Relaxed surfaces of CaGeO3 (P21/c)

Miller indices refer to the conventional cell with roughly a = 7.3 Å, b = 6.1 Å, c = 13.1 Å, beta = 114.4°. A slab's termination, or an adsorbate's site, needn't be the most stable one. Unless it was free, the lattice is the bulk crystal's, which may come from another functional.

A (100) slab (16 Ca, 16 Ge and 48 O atoms), relaxed in r2SCAN:
80
Lattice="6.1165 0 0 0 13.2073 0 0 0 27.5786" pbc="T T F"
O 2.457 2.382 8.039
O 0.602 8.986 8.039
O 0.345 0.218 8.08
O 2.713 6.821 8.08
O 4.977 3.902 8.281
O 4.198 10.505 8.281
Ca 4.705 1.698 8.437
Ca 4.469 8.302 8.437
Ca 2.729 4.522 8.648
Ca 0.329 11.126 8.648
Ge 1.756 0.963 8.691
O 5.983 6.509 8.702
Ge 1.302 7.567 8.691
O 3.191 13.113 8.702
Ge 5.527 4.965 9.541
Ge 3.647 11.569 9.541
O 0.882 4.482 10.352
O 2.176 11.085 10.352
O 1.367 1.267 10.473
O 4.073 5.278 10.456
O 1.691 7.871 10.473
O 5.102 11.881 10.456
O 4.235 2.063 10.691
O 4.94 8.667 10.691
Ge 2.772 1.703 11.466
Ge 0.286 8.306 11.466
Ca 2.339 5.517 11.894
Ca 0.72 12.121 11.894
Ca 5.885 2.671 12.151
Ca 3.289 9.274 12.151
O 2.201 3.071 12.443
O 0.857 9.675 12.443
O 2.657 0.308 12.567
O 0.401 6.911 12.567
O 5.498 0.478 13.002
O 3.676 7.081 13.002
O 5.122 4.463 13.314
Ge 5.1 6.168 13.325
O 4.052 11.066 13.314
Ge 4.075 12.772 13.325
Ge 2.042 3.326 14.254
O 2.064 5.031 14.264
Ge 1.017 9.929 14.254
O 0.994 11.635 14.264
O 0.618 2.413 14.577
O 2.44 9.016 14.577
O 3.46 2.583 15.012
O 5.715 9.186 15.012
O 5.26 6.423 15.135
O 3.915 13.027 15.135
Ca 0.231 0.22 15.427
Ca 2.827 6.823 15.427
Ca 5.397 3.977 15.685
Ca 3.778 10.58 15.685
Ge 3.344 1.188 16.112
Ge 5.831 7.791 16.112
O 1.882 0.827 16.887
O 1.177 7.431 16.887
O 4.749 1.623 17.106
O 1.015 4.216 17.123
O 4.425 8.227 17.106
O 2.043 10.82 17.123
O 3.94 5.012 17.227
O 5.235 11.616 17.227
Ge 2.469 4.529 18.038
Ge 0.589 11.133 18.038
Ge 4.36 1.927 18.888
O 2.925 2.985 18.877
Ca 5.788 4.972 18.93
Ge 4.814 8.531 18.888
O 0.133 9.588 18.877
Ca 3.387 11.576 18.93
Ca 1.411 1.192 19.142
Ca 1.647 7.796 19.142
O 1.919 5.592 19.298
O 1.14 12.196 19.298
O 3.66 0.508 19.54
O 5.771 2.673 19.499
O 5.515 7.112 19.54
O 3.403 9.276 19.499

A (001) slab (8 Ca, 8 Ge and 24 O atoms), relaxed in r2SCAN:
40
Lattice="6.1165 0 0 0 7.2703 0 0 0 27.2116" pbc="T T F"
O 1.338 5.798 7.738
O 2.212 3.077 8.403
O 4.147 1.056 8.898
Ge 1.981 4.785 8.926
Ca 5.811 2.67 9.108
Ca 5.653 6.512 9.11
Ge 2.608 1.631 9.384
O 1.05 0.871 9.54
O 3.521 5.182 9.815
O 0.627 4.607 10.039
O 2.628 2.167 11.126
O 5.479 2.52 11.256
Ge 3.623 5.727 11.551
O 5.155 6.544 11.563
Ca 0.754 0.915 12.092
Ge 4.011 2.544 12.145
O 2.167 6.346 12.214
Ca 0.408 4.636 12.275
O 3.93 4.288 12.609
O 0.992 2.884 13.553
O 4.05 1.761 13.659
O 0.872 0.357 14.602
Ca 3.466 0.009 14.936
O 5.226 5.569 14.998
Ge 0.953 2.101 15.066
Ca 3.812 3.73 15.119
O 2.097 5.372 15.649
Ge 0.565 6.188 15.66
O 2.42 2.125 15.956
O 5.686 2.478 16.086
O 3.685 0.038 17.173
O 0.462 6.733 17.397
O 4.108 3.774 17.672
Ge 5.666 3.014 17.827
Ca 2.752 1.974 18.103
Ca 2.595 5.403 18.102
O 1.089 3.589 18.314
Ge 5.039 7.131 18.285
O 5.271 1.568 18.808
O 4.396 6.118 19.474

A (100) slab (24 Ca, 24 Ge and 72 O atoms), relaxed in r2SCAN with the first 52 atoms held:
120
Lattice="6.1165 0 0 0 13.2073 0 0 0 34.2496" pbc="T T F"
O 5.422 0.458 13.041
O 3.753 7.062 13.041
O 5.118 4.477 13.257
O 4.057 11.081 13.257
Ge 5.189 6.177 13.398
Ge 3.986 12.781 13.398
Ge 2.13 3.317 14.181
Ge 0.928 9.92 14.181
O 2.06 5.017 14.321
O 0.998 11.621 14.321
O 0.694 2.432 14.537
O 2.364 9.036 14.537
O 3.547 2.578 14.951
O 5.628 9.182 14.951
O 5.304 6.36 15.187
O 3.871 12.963 15.187
Ca 0.393 0.317 15.344
Ca 2.665 6.921 15.344
Ca 5.451 3.926 15.692
Ca 3.723 10.53 15.692
Ge 3.598 1.244 16.164
Ge 5.576 7.848 16.164
O 5.136 1.601 16.872
O 4.039 8.205 16.872
O 2.127 0.933 16.977
O 0.931 7.537 16.977
O 3.989 4.848 17.272
O 5.185 11.451 17.272
O 0.981 4.18 17.378
O 2.077 10.783 17.378
Ge 2.518 4.537 18.086
Ge 0.54 11.14 18.086
Ca 0.665 1.854 18.558
Ca 2.393 8.458 18.558
Ca 5.724 5.464 18.905
Ca 3.451 12.067 18.905
O 2.246 6.025 19.063
O 0.812 12.628 19.063
O 2.57 3.203 19.299
O 0.488 9.806 19.299
O 5.422 3.348 19.712
O 3.753 9.952 19.712
O 4.057 0.764 19.928
O 5.118 7.367 19.928
Ge 3.986 2.464 20.069
Ge 5.189 9.068 20.069
Ge 2.13 6.207 20.852
Ge 0.928 12.811 20.852
O 0.998 1.304 20.992
O 2.06 7.908 20.992
O 0.694 5.323 21.208
O 2.364 11.926 21.208
O 2.46 2.394 8.042
O 0.598 8.998 8.042
O 0.343 0.23 8.052
O 2.715 6.834 8.052
O 5.007 3.885 8.267
O 4.167 10.488 8.267
Ca 4.706 1.691 8.422
Ca 4.469 8.295 8.422
Ca 2.747 4.537 8.618
Ca 0.311 11.14 8.618
Ge 1.755 0.967 8.669
O 5.992 6.506 8.651
Ge 1.303 7.571 8.669
O 3.183 13.11 8.651
Ge 5.555 4.967 9.511
Ge 3.62 11.571 9.511
O 0.917 4.524 10.329
O 2.142 11.128 10.329
O 4.089 5.287 10.402
O 5.086 11.89 10.402
O 1.371 1.253 10.462
O 1.687 7.857 10.462
O 4.256 2.006 10.69
O 4.919 8.609 10.69
Ge 2.78 1.679 11.452
Ge 0.278 8.283 11.452
Ca 2.416 5.534 11.873
Ca 0.642 12.138 11.873
Ca 5.882 2.66 12.163
Ca 3.293 9.264 12.163
O 2.246 3.102 12.384
O 0.812 9.705 12.384
O 2.584 0.344 12.622
O 0.474 6.948 12.622
O 3.532 5.437 21.627
O 5.642 12.04 21.627
O 3.871 2.679 21.866
O 5.304 9.283 21.866
Ca 0.235 3.121 22.086
Ca 2.823 9.724 22.086
Ca 3.701 0.246 22.377
Ca 5.474 6.85 22.377
Ge 3.337 4.102 22.798
Ge 5.838 10.705 22.798
O 1.86 3.775 23.559
O 1.198 10.379 23.559
O 2.028 0.494 23.848
O 4.745 4.528 23.788
O 1.031 7.098 23.848
O 4.429 11.131 23.788
O 5.2 1.257 23.92
O 3.975 7.861 23.92
Ge 0.561 0.813 24.739
Ge 2.497 7.417 24.739
Ca 3.369 1.244 25.631
Ge 4.361 4.813 25.58
O 2.934 5.878 25.599
Ca 5.806 7.848 25.631
Ge 4.813 11.417 25.58
O 0.125 12.482 25.599
Ca 1.411 4.089 25.828
Ca 1.648 10.693 25.828
O 1.109 1.896 25.983
O 1.949 8.5 25.983
O 3.657 3.387 26.208
O 5.773 5.551 26.197
O 5.518 9.991 26.208
O 3.401 12.154 26.197
